Relaxed structures from a DFT study of atomic H adsorbed on Mo(321) precovered with 9.0 Cl per nm²

They can include metastable forms and reference structures, such as a clean host or a free molecule. Learned potentials proposed many of the starting structures, and made any amorphous part.

A slab (Cl10HMo66), relaxed in rev-vdW-DF2 with the first 30 atoms held:
77
Lattice="9.9571 0 0 -1.9914 11.1768 0 0 0 22.5" pbc="T T F"
Mo 0 0 6
Mo 7.966 1.863 6
Mo 5.974 3.726 6
Mo 3.983 5.588 6
Mo 1.991 7.451 6
Mo 0 9.314 6
Mo 2.987 0.532 6.841
Mo 0.996 2.395 6.841
Mo 8.961 4.258 6.841
Mo 6.97 6.121 6.841
Mo 4.978 7.983 6.841
Mo 2.987 9.846 6.841
Mo 5.974 1.065 7.683
Mo 3.983 2.927 7.683
Mo 1.991 4.79 7.683
Mo 0 6.653 7.683
Mo 7.966 8.516 7.683
Mo 5.974 10.379 7.683
Mo 8.961 1.597 8.525
Mo 6.97 3.46 8.525
Mo 4.978 5.322 8.525
Mo 2.987 7.185 8.525
Mo 0.996 9.048 8.525
Mo -0.996 10.911 8.525
Mo 3.983 0.266 9.366
Mo 1.991 2.129 9.366
Mo 0 3.992 9.366
Mo 7.966 5.854 9.366
Mo 5.974 7.717 9.366
Mo 3.983 9.58 9.366
Mo 6.986 0.821 10.228
Mo 4.995 2.665 10.227
Mo 3.005 4.535 10.222
Mo 1.012 6.406 10.222
Mo -0.973 8.247 10.196
Mo 6.994 10.13 10.203
Mo 0.045 1.331 11.066
Mo 8.002 3.167 11.1
Mo 6.012 5.026 11.085
Mo 4.005 6.897 11.053
Mo 2.023 8.756 11.066
Mo 0.062 10.619 11.058
Mo 1.027 3.733 11.848
Mo 5.003 9.33 11.808
Mo 3.032 1.886 11.869
Mo -0.978 5.573 11.883
Mo 6.989 7.457 11.857
Mo 3.014 11.172 11.93
Mo 7.978 9.764 12.672
Mo 7.981 0.396 12.792
Mo 5.989 2.273 12.823
Mo 4.007 4.16 12.802
Mo 2.037 6.025 12.782
Mo -0.016 7.886 12.794
Mo 1.016 1.038 13.448
Mo 4.989 6.809 13.419
Mo 6.942 4.877 13.525
Mo 3 8.513 13.539
Mo 1.022 10.503 13.518
Mo 8.996 2.957 13.595
H -0.844 10.474 14.145
Mo 2.004 3.427 14.284
Mo -0.145 5.235 14.283
Mo 5.941 8.991 14.302
Mo 3.974 10.816 14.334
Mo 7.953 7.172 14.372
Mo 3.863 1.525 14.472
Cl 7.024 3.016 15.06
Cl 4.955 5.129 15.134
Cl 0.923 8.651 15.09
Cl 9.264 1.075 15.209
Cl 1.954 5.643 15.458
Cl 4.093 8.87 16.009
Cl 7.454 8.797 16.195
Cl 5.273 0.782 16.357
Cl 2.595 2.424 16.413
Cl 8.73 5.861 16.371

A slab (Cl10HMo66), relaxed in rev-vdW-DF2 with the first 30 atoms held:
77
Lattice="9.9571 0 0 -1.9914 11.1768 0 0 0 22.5" pbc="T T F"
Mo 0 0 6
Mo 7.966 1.863 6
Mo 5.974 3.726 6
Mo 3.983 5.588 6
Mo 1.991 7.451 6
Mo 0 9.314 6
Mo 2.987 0.532 6.841
Mo 0.996 2.395 6.841
Mo 8.961 4.258 6.841
Mo 6.97 6.121 6.841
Mo 4.978 7.983 6.841
Mo 2.987 9.846 6.841
Mo 5.974 1.065 7.683
Mo 3.983 2.927 7.683
Mo 1.991 4.79 7.683
Mo 0 6.653 7.683
Mo 7.966 8.516 7.683
Mo 5.974 10.379 7.683
Mo 8.961 1.597 8.525
Mo 6.97 3.46 8.525
Mo 4.978 5.322 8.525
Mo 2.987 7.185 8.525
Mo 0.996 9.048 8.525
Mo -0.996 10.911 8.525
Mo 3.983 0.266 9.366
Mo 1.991 2.129 9.366
Mo 0 3.992 9.366
Mo 7.966 5.854 9.366
Mo 5.974 7.717 9.366
Mo 3.983 9.58 9.366
Mo 6.986 0.802 10.228
Mo 4.994 2.674 10.223
Mo 3.002 4.542 10.221
Mo 1.017 6.386 10.188
Mo -0.974 8.271 10.208
Mo 6.979 10.137 10.231
Mo 0.036 1.303 11.104
Mo 8.005 3.165 11.084
Mo 5.993 5.038 11.053
Mo 4.009 6.896 11.063
Mo 2.047 8.754 11.057
Mo 0.036 10.649 11.055
Mo 6.985 7.47 11.802
Mo 5.033 0.028 11.869
Mo 3.016 1.866 11.85
Mo 1.015 3.716 11.885
Mo -0.978 5.599 11.855
Mo 4.999 9.297 11.938
Mo 0.023 7.91 12.666
Mo 7.976 0.417 12.846
Mo 6.003 2.306 12.797
Mo 4.025 4.162 12.78
Mo 1.964 6.049 12.793
Mo 7.991 9.71 12.795
Mo 6.982 4.948 13.415
Mo 8.937 3.014 13.524
Mo 4.989 6.658 13.546
Mo 2.97 8.641 13.509
Mo 1.016 10.344 13.457
Mo 1.037 1.108 13.598
Mo 3.999 1.586 14.29
Mo 1.847 3.383 14.285
Mo 7.932 7.138 14.286
Mo 5.976 8.948 14.333
Mo -0.017 5.317 14.368
Mo 3.897 10.86 14.471
H 2.18 9.621 14.856
Cl 9.024 1.159 15.072
Cl 6.96 3.277 15.139
Cl 2.891 6.787 15.072
Cl -0.726 10.331 15.16
Cl 3.957 3.815 15.429
Cl 6.068 6.97 15.986
Cl -0.502 6.965 16.177
Cl 4.707 0.7 16.428
Cl 0.772 4.022 16.372
Cl 5.3 10.08 16.361

A slab (Cl10HMo66), relaxed in rev-vdW-DF2 with the first 30 atoms held:
77
Lattice="9.9571 0 0 -1.9914 11.1768 0 0 0 22.5" pbc="T T F"
Mo 0 0 6
Mo 7.966 1.863 6
Mo 5.974 3.726 6
Mo 3.983 5.588 6
Mo 1.991 7.451 6
Mo 0 9.314 6
Mo 2.987 0.532 6.841
Mo 0.996 2.395 6.841
Mo 8.961 4.258 6.841
Mo 6.97 6.121 6.841
Mo 4.978 7.983 6.841
Mo 2.987 9.846 6.841
Mo 5.974 1.065 7.683
Mo 3.983 2.927 7.683
Mo 1.991 4.79 7.683
Mo 0 6.653 7.683
Mo 7.966 8.516 7.683
Mo 5.974 10.379 7.683
Mo 8.961 1.597 8.525
Mo 6.97 3.46 8.525
Mo 4.978 5.322 8.525
Mo 2.987 7.185 8.525
Mo 0.996 9.048 8.525
Mo -0.996 10.911 8.525
Mo 3.983 0.266 9.366
Mo 1.991 2.129 9.366
Mo 0 3.992 9.366
Mo 7.966 5.854 9.366
Mo 5.974 7.717 9.366
Mo 3.983 9.58 9.366
Mo 6.987 0.81 10.224
Mo 4.995 2.653 10.187
Mo 3.008 4.531 10.188
Mo 1.001 6.414 10.201
Mo -0.985 8.26 10.227
Mo 6.993 10.124 10.231
Mo 7.985 3.168 11.03
Mo 6.023 5.039 11.04
Mo 0.037 1.308 11.097
Mo 4.026 6.923 11.061
Mo 2.017 8.77 11.081
Mo 0.035 10.625 11.122
Mo 1.017 3.739 11.789
Mo 5.018 9.317 11.844
Mo 3.011 1.863 11.889
Mo -0.988 5.57 11.911
Mo 6.997 7.478 11.895
Mo 3.005 11.164 11.898
Mo 4.051 4.241 12.672
Mo 2.015 6.025 12.7
Mo 8.002 0.422 12.791
Mo 5.971 2.326 12.794
Mo 0.008 7.846 12.824
Mo 7.99 9.765 12.833
Mo 1.032 1.277 13.527
Mo 8.859 2.936 13.466
Mo 6.944 4.941 13.491
Mo 5.025 6.612 13.484
Mo 0.998 10.445 13.547
Mo 3.037 8.526 13.565
Mo 2.205 3.51 14.239
Mo 0.014 5.195 14.258
Mo 5.976 8.998 14.324
Mo 3.841 10.826 14.279
Mo 4.019 1.631 14.412
Mo 7.974 7.072 14.489
H 1.857 5.432 14.644
Cl 6.858 3.13 15.11
Cl 1.098 8.505 15.068
Cl -0.987 10.644 15.1
Cl 7.924 0.07 15.452
Cl 4.026 7.306 15.608
Cl 0.181 2.755 15.667
Cl 3.502 3.212 16.272
Cl 4.761 0.248 16.386
Cl -0.733 6.057 16.378
Cl 7.073 8.288 16.401

A slab (Cl10HMo66), relaxed in rev-vdW-DF2 with the first 30 atoms held:
77
Lattice="9.9571 0 0 -1.9914 11.1768 0 0 0 22.5" pbc="T T F"
Mo 0 0 6
Mo 7.966 1.863 6
Mo 5.974 3.726 6
Mo 3.983 5.588 6
Mo 1.991 7.451 6
Mo 0 9.314 6
Mo 2.987 0.532 6.841
Mo 0.996 2.395 6.841
Mo 8.961 4.258 6.841
Mo 6.97 6.121 6.841
Mo 4.978 7.983 6.841
Mo 2.987 9.846 6.841
Mo 5.974 1.065 7.683
Mo 3.983 2.927 7.683
Mo 1.991 4.79 7.683
Mo 0 6.653 7.683
Mo 7.966 8.516 7.683
Mo 5.974 10.379 7.683
Mo 8.961 1.597 8.525
Mo 6.97 3.46 8.525
Mo 4.978 5.322 8.525
Mo 2.987 7.185 8.525
Mo 0.996 9.048 8.525
Mo -0.996 10.911 8.525
Mo 3.983 0.266 9.366
Mo 1.991 2.129 9.366
Mo 0 3.992 9.366
Mo 7.966 5.854 9.366
Mo 5.974 7.717 9.366
Mo 3.983 9.58 9.366
Mo 6.99 0.809 10.212
Mo 4.998 2.691 10.215
Mo 3.004 4.538 10.232
Mo 1.021 6.383 10.202
Mo -0.984 8.279 10.224
Mo 6.981 10.127 10.226
Mo 2.029 8.755 11.048
Mo 0.043 1.302 11.093
Mo 7.999 3.172 11.054
Mo 6.004 5.046 11.078
Mo 4.022 6.888 11.093
Mo 0.024 10.65 11.057
Mo 5.019 0.03 11.812
Mo -0.952 5.619 11.825
Mo 3.015 1.868 11.883
Mo 1.008 3.726 11.897
Mo 6.976 7.46 11.884
Mo 5.003 9.309 11.886
Mo 0.017 7.898 12.681
Mo 8.015 0.437 12.803
Mo 6.03 2.298 12.769
Mo 3.989 4.13 12.817
Mo 1.978 6.04 12.818
Mo 7.979 9.711 12.833
Mo 8.954 3.089 13.427
Mo 2.977 8.617 13.436
Mo 7.002 4.838 13.459
Mo 0.991 10.41 13.468
Mo 0.98 1.12 13.593
Mo 4.949 6.726 13.566
Mo 3.876 1.535 14.27
Mo 7.939 7.115 14.322
Mo 4.018 10.865 14.291
Mo -0.01 5.345 14.352
Mo 5.882 8.973 14.448
Mo 1.915 3.318 14.461
H 2.28 9.773 14.773
Cl 8.953 1.332 15.093
Cl 5.169 4.831 15.127
Cl 2.91 6.883 15.12
Cl -0.825 10.347 15.131
Cl 6.001 1.924 15.39
Cl -0.185 7.187 15.979
Cl 2.961 2.138 16.414
Cl 0.672 4.197 16.385
Cl 6.74 7.652 16.364
Cl 4.847 10.077 16.425

A slab (Cl10Mo66), relaxed in rev-vdW-DF2 with the first 30 atoms held:
76
Lattice="9.9571 0 0 -1.9914 11.1768 0 0 0 22.5" pbc="T T F"
Mo 0 0 6
Mo 7.966 1.863 6
Mo 5.974 3.726 6
Mo 3.983 5.588 6
Mo 1.991 7.451 6
Mo 0 9.314 6
Mo 2.987 0.532 6.841
Mo 0.996 2.395 6.841
Mo 8.961 4.258 6.841
Mo 6.97 6.121 6.841
Mo 4.978 7.983 6.841
Mo 2.987 9.846 6.841
Mo 5.974 1.065 7.683
Mo 3.983 2.927 7.683
Mo 1.991 4.79 7.683
Mo 0 6.653 7.683
Mo 7.966 8.516 7.683
Mo 5.974 10.379 7.683
Mo 8.961 1.597 8.525
Mo 6.97 3.46 8.525
Mo 4.978 5.322 8.525
Mo 2.987 7.185 8.525
Mo 0.996 9.048 8.525
Mo -0.996 10.911 8.525
Mo 3.983 0.266 9.366
Mo 1.991 2.129 9.366
Mo 0 3.992 9.366
Mo 7.966 5.854 9.366
Mo 5.974 7.717 9.366
Mo 3.983 9.58 9.366
Mo 6.985 0.822 10.227
Mo 4.998 2.665 10.226
Mo 3.006 4.537 10.222
Mo 1.011 6.406 10.221
Mo -0.976 8.247 10.192
Mo 6.992 10.129 10.21
Mo 0.054 10.618 11.047
Mo 0.044 1.329 11.061
Mo 8.005 3.163 11.105
Mo 6.015 5.026 11.09
Mo 4.005 6.897 11.054
Mo 2.018 8.757 11.065
Mo 1.028 3.733 11.849
Mo 4.991 9.329 11.807
Mo 3.043 1.891 11.858
Mo -0.975 5.577 11.886
Mo 6.987 7.461 11.861
Mo 3.004 11.168 11.941
Mo 7.994 9.771 12.676
Mo 7.985 0.385 12.794
Mo 5.989 2.274 12.827
Mo 4.012 4.162 12.799
Mo 2.033 6.031 12.783
Mo -0.023 7.913 12.794
Mo 1.039 1.013 13.431
Mo 4.989 6.809 13.421
Mo 6.95 4.865 13.53
Mo 2.999 8.518 13.534
Mo 0.965 10.536 13.495
Mo 9.006 2.971 13.591
Mo 2.001 3.431 14.278
Mo -0.139 5.243 14.285
Mo 5.94 8.998 14.296
Mo 3.977 10.81 14.336
Mo 7.949 7.173 14.372
Mo 3.862 1.534 14.476
Cl 9.272 0.998 15.15
Cl 7.043 3.001 15.072
Cl 4.966 5.122 15.134
Cl 0.872 8.714 15.083
Cl 1.967 5.667 15.435
Cl 4.072 8.845 15.995
Cl 7.445 8.799 16.192
Cl 5.25 0.765 16.357
Cl 2.582 2.433 16.413
Cl 8.743 5.874 16.373
